Relaxed surfaces of Zr4N5 (P21/m)

Miller indices refer to the conventional cell with roughly a = 6.2 Å, b = 3.2 Å, c = 22.7 Å, beta = 90.1°. A slab's termination, or an adsorbate's site, needn't be the most stable one. Unless it was free, the lattice is the bulk crystal's, which may come from another functional.

A (001) slab (20 N and 16 Zr atoms), relaxed in r2SCAN:
36
Lattice="3.226 0 0 0 6.1836 0 0 0 35.613" pbc="T T F"
N 0.807 5.409 7.554
N 0.807 2.318 7.676
Zr 2.42 0.754 7.86
Zr 2.42 3.881 7.859
N 2.42 0.887 9.853
N 2.42 3.748 9.852
Zr 0.807 2.318 10.475
Zr 2.42 5.409 11.304
N 0.807 0.639 12.018
N 0.807 3.996 12.019
Zr 0.807 0.783 14.004
Zr 0.807 3.854 14.008
N 2.42 5.411 14.335
N 2.42 2.318 14.377
N 0.807 0.77 16.615
Zr 2.42 2.319 16.623
N 0.807 3.867 16.603
Zr 2.42 5.41 16.615
Zr 0.807 0.773 18.998
N 2.42 2.316 19.01
Zr 0.807 3.864 18.99
N 2.42 5.413 18.998
N 0.807 3.866 21.236
N 0.807 0.773 21.278
Zr 2.42 2.33 21.605
Zr 2.42 5.401 21.609
N 2.42 2.188 23.594
N 2.42 5.544 23.595
Zr 0.807 0.775 24.309
Zr 2.42 3.865 25.138
N 0.807 2.435 25.761
N 0.807 5.296 25.76
Zr 0.807 2.303 27.754
Zr 0.807 5.429 27.753
N 2.42 3.866 27.937
N 2.42 0.774 28.059

A (210) slab (100 N and 80 Zr atoms), relaxed in r2SCAN with the first 72 atoms held:
180
Lattice="8.9368 0 0 0.0004 22.722 0 0 0 25.2408" pbc="T T F"
N 7.729 7.97 10.855
Zr 3.344 10.013 10.942
N 5.584 10.217 10.947
N 7.814 12.416 10.944
Zr 1.106 12.698 10.938
N 5.503 14.743 10.864
Zr 3.35 15.382 10.948
Zr 5.587 7.34 10.951
N 3.434 7.979 11.035
Zr 7.831 10.024 10.961
N 1.123 10.306 10.955
N 3.354 12.505 10.952
Zr 5.593 12.709 10.957
N 1.208 14.752 11.044
N 2.09 5.801 11.964
N 8.794 16.924 11.966
N 2.185 1.191 12.064
Zr 4.421 1.191 12.065
N 6.656 1.185 12.067
Zr 8.89 1.197 12.066
N 4.421 3.432 12.066
N 8.889 3.457 12.066
Zr 2.192 3.825 12.071
Zr 6.649 3.823 12.06
Zr 8.887 6.553 12.063
Zr 6.658 16.169 12.069
Zr 4.416 18.897 12.06
Zr 8.895 18.899 12.072
N 2.187 19.29 12.066
N 6.656 19.265 12.066
Zr 2.187 21.531 12.066
N 4.423 21.531 12.067
Zr 6.655 21.525 12.065
N 8.888 21.537 12.064
N 6.751 5.798 12.165
N 4.518 16.921 12.167
N 5.4 7.97 13.087
N 3.174 14.743 13.096
Zr 3.258 7.34 13.183
Zr 1.015 10.013 13.174
Zr 5.502 10.024 13.194
N 3.254 10.217 13.179
N 7.73 10.307 13.187
N 5.485 12.416 13.176
N 1.025 12.506 13.184
Zr 3.264 12.709 13.189
Zr 7.714 12.698 13.17
Zr 1.021 15.382 13.18
N 1.105 7.979 13.268
N 7.816 14.752 13.276
N 8.697 5.801 14.197
N 6.465 16.924 14.198
Zr 2.092 1.191 14.298
N 4.327 1.185 14.299
Zr 6.56 1.197 14.298
N 8.793 1.191 14.296
N 2.092 3.432 14.298
N 6.56 3.457 14.298
Zr 4.32 3.823 14.292
Zr 8.8 3.825 14.304
Zr 6.558 6.553 14.295
Zr 4.329 16.169 14.301
Zr 2.087 18.897 14.292
Zr 6.566 18.899 14.304
N 4.326 19.265 14.298
N 8.795 19.29 14.298
N 2.094 21.531 14.299
Zr 4.326 21.526 14.298
N 6.559 21.537 14.296
Zr 8.795 21.531 14.298
N 4.422 5.799 14.397
N 2.189 16.921 14.399
N 2.311 1.09 7.537
N 6.778 1.138 7.532
N 0.079 21.606 7.543
N 4.543 21.597 7.526
Zr 0.075 1.214 7.644
Zr 4.51 1.206 7.64
N 4.586 3.359 7.625
N 6.919 5.657 7.585
N 4.69 17.07 7.582
N 2.357 19.352 7.629
Zr 2.275 21.506 7.641
Zr 6.78 21.512 7.642
N 0.119 3.319 7.657
Zr 6.823 3.667 7.655
Zr 2.369 3.847 7.669
Zr 0.132 18.872 7.672
Zr 4.592 19.057 7.654
N 6.821 19.405 7.654
N 2.832 5.752 7.784
N 0.598 16.963 7.789
Zr 4.987 6.308 7.962
Zr 2.758 16.42 7.963
N 1.086 8.028 8.678
N 5.785 8.012 8.743
N 7.78 14.678 8.684
Zr 1.131 10.107 8.827
Zr 5.587 10.136 8.825
N 7.861 10.313 8.782
N 3.406 10.406 8.796
N 1.16 12.345 8.786
N 5.636 12.369 8.787
Zr 3.333 12.595 8.822
Zr 7.843 12.604 8.821
N 3.574 14.726 8.754
Zr 8.111 7.29 8.869
Zr 5.883 15.45 8.872
Zr 2.283 6.598 9.737
Zr 0.056 16.12 9.744
N 0.023 1.198 9.771
N 4.49 1.233 9.761
N 6.759 3.416 9.777
N 2.278 3.49 9.77
Zr 0.033 3.778 9.831
Zr 6.734 18.953 9.832
N 0.046 19.229 9.771
N 4.526 19.307 9.778
N 2.253 21.498 9.765
N 6.731 21.507 9.768
Zr 2.254 1.134 9.855
Zr 6.726 1.133 9.858
Zr 4.52 3.677 9.877
N 4.665 5.723 9.89
N 0.206 5.796 9.947
N 2.43 17 9.891
Zr 2.29 19.043 9.879
Zr 0.02 21.571 9.854
Zr 4.494 21.602 9.859
N 6.913 16.928 9.951
N 2.978 7.951 15.295
N 0.748 14.755 15.306
N 7.524 8.046 15.362
Zr 3.156 10.021 15.422
Zr 7.612 10.111 15.363
N 0.9 10.193 15.44
N 5.366 10.325 15.441
N 3.118 12.404 15.42
N 7.6 12.503 15.449
Zr 5.357 12.625 15.351
Zr 0.923 12.701 15.414
N 5.317 14.702 15.378
Zr 0.896 7.279 15.516
Zr 7.607 15.46 15.513
Zr 4.319 1.213 16.449
Zr 6.55 3.752 16.442
Zr 4.038 6.593 16.415
Zr 1.814 16.13 16.423
Zr 4.315 18.968 16.444
Zr 2.085 21.509 16.449
Zr 6.55 21.515 16.45
Zr 8.783 1.209 16.45
N 4.319 3.337 16.483
N 8.767 3.323 16.475
Zr 2.073 3.731 16.458
N 6.382 5.759 16.502
N 4.156 16.968 16.504
Zr 8.776 18.995 16.457
N 2.086 19.38 16.485
N 6.532 19.402 16.474
N 2.083 1.128 16.575
N 6.546 1.147 16.572
N 2.16 5.692 16.602
N 8.856 17.028 16.592
N 4.314 21.586 16.569
N 8.785 21.583 16.577
Zr 7.201 7.593 17.311
Zr 4.966 15.127 17.324
N 0.366 7.972 17.468
N 0.753 12.294 17.54
N 7.105 14.724 17.481
N 5.164 8.082 17.635
Zr 0.851 10.017 17.55
Zr 5.294 10.123 17.573
N 7.441 10.245 17.563
N 3.01 10.367 17.556
N 5.216 12.518 17.57
Zr 3.032 12.596 17.554
Zr 7.55 12.731 17.554
N 2.93 14.68 17.641

A (110) slab (80 N and 64 Zr atoms), relaxed in r2SCAN:
144
Lattice="6.9745 0 0 0.0006 22.722 0 0 0 25.8555" pbc="T T F"
N 3.786 5.677 7.451
N 0.452 7.935 7.518
N 3.663 1.236 7.649
N 3.623 19.582 7.645
Zr 3.606 21.612 7.63
Zr 3.666 3.723 7.74
N 0.219 12.129 7.684
Zr 0.186 10.025 7.786
N 1.682 16.947 8.108
N 5.231 14.7 8.188
Zr 1.719 18.915 8.291
N 1.677 21.742 8.265
Zr 1.687 1.298 8.428
N 1.739 3.465 8.414
Zr 2.084 6.601 8.356
Zr 5.624 7.264 8.421
N 5.282 10.047 8.444
Zr 5.278 12.653 8.38
Zr 3.531 15.529 9
Zr 0.024 16.008 8.965
N 6.683 19.449 9.023
N 6.627 1.249 9.087
N 6.883 5.754 9.105
N 3.433 7.932 9.079
N 3.244 12.225 9.062
Zr 6.669 21.552 9.071
Zr 6.673 3.786 9.174
Zr 3.247 10.006 9.166
Zr 1.166 12.589 9.472
Zr 4.598 18.994 9.464
Zr 4.571 1.248 9.592
N 4.489 21.626 9.602
N 4.488 3.475 9.729
N 1.042 10.224 9.741
N 1.37 14.675 9.684
N 4.817 17.006 9.659
N 2.411 19.299 10.319
N 2.381 1.216 10.402
N 2.367 5.828 10.43
N 5.893 7.896 10.446
N 5.913 12.403 10.384
Zr 2.42 21.57 10.469
Zr 2.431 3.839 10.568
Zr 5.944 9.969 10.577
N 3.812 14.775 11
N 0.296 16.89 10.967
Zr 0.31 18.897 11.124
N 0.275 21.567 11.095
N 0.282 3.542 11.212
Zr 0.368 6.49 11.238
Zr 3.835 7.321 11.216
N 3.794 10.105 11.192
Zr 3.801 12.716 11.162
Zr 0.269 1.2 11.258
N 5.181 19.275 11.728
N 5.139 1.235 11.834
N 1.711 12.488 11.8
Zr 1.752 15.371 11.777
Zr 5.261 16.224 11.785
Zr 5.138 21.56 11.809
Zr 5.131 3.785 11.91
Zr 1.667 10.001 11.886
N 5.267 5.776 12.005
N 1.784 7.958 11.982
Zr 6.579 12.715 12.471
N 6.686 14.769 12.541
N 3.198 16.93 12.53
Zr 3.093 18.925 12.468
N 3.044 21.452 12.545
Zr 3.065 1.16 12.611
N 6.545 10.323 12.642
N 3.033 3.436 12.671
N 4.42 12.399 13.214
N 0.958 19.286 13.184
Zr 0.925 21.562 13.245
N 0.947 1.27 13.311
N 0.793 5.792 13.326
N 4.279 7.953 13.314
Zr 0.897 3.797 13.388
Zr 4.386 10.007 13.384
N 2.206 14.764 13.874
N 5.698 16.946 13.851
Zr 5.835 18.937 13.945
Zr 5.827 1.162 14.047
Zr 2.324 12.721 13.97
N 5.826 21.487 14.021
N 5.784 3.447 14.128
Zr 5.704 6.498 14.071
Zr 2.238 7.351 14.078
N 2.28 10.234 14.055
Zr 0.156 15.401 14.639
Zr 3.623 16.232 14.618
N 3.709 19.18 14.643
Zr 3.722 21.522 14.597
Zr 3.681 3.825 14.731
Zr 0.189 10.006 14.694
N 0.196 12.617 14.664
N 3.715 1.155 14.761
N 3.695 5.832 14.888
N 0.179 7.947 14.855
Zr 5.021 12.753 15.278
Zr 1.56 18.883 15.288
Zr 1.571 1.152 15.387
N 5.073 14.826 15.409
N 1.624 16.894 15.425
N 1.579 3.423 15.537
N 5.052 10.319 15.472
N 1.61 21.506 15.454
N 2.949 12.498 16.115
N 6.477 19.247 16.126
N 6.148 5.716 16.197
N 2.62 8.047 16.172
N 6.476 1.096 16.254
Zr 6.395 21.474 16.264
Zr 6.367 3.728 16.391
Zr 2.824 10.133 16.384
Zr 0.743 12.716 16.689
Zr 4.292 18.936 16.682
Zr 4.296 1.17 16.785
N 4.282 3.273 16.832
N 0.747 10.497 16.793
N 0.558 14.79 16.776
N 4.082 16.968 16.75
N 4.338 21.473 16.769
Zr 3.967 6.714 16.89
Zr 0.46 7.193 16.856
N 5.683 12.675 17.412
Zr 5.341 15.458 17.435
N 2.252 19.257 17.442
Zr 2.304 21.424 17.428
Zr 5.687 10.069 17.475
Zr 1.907 16.121 17.5
N 2.314 0.98 17.591
Zr 2.271 3.807 17.564
N 2.308 5.775 17.748
N 5.734 8.022 17.668
Zr 3.805 12.697 18.07
Zr 0.325 18.999 18.116
Zr 0.385 1.11 18.225
N 0.368 3.14 18.211
N 3.772 10.593 18.172
N 0.328 21.486 18.207
N 3.539 14.787 18.337
N 0.205 17.045 18.405
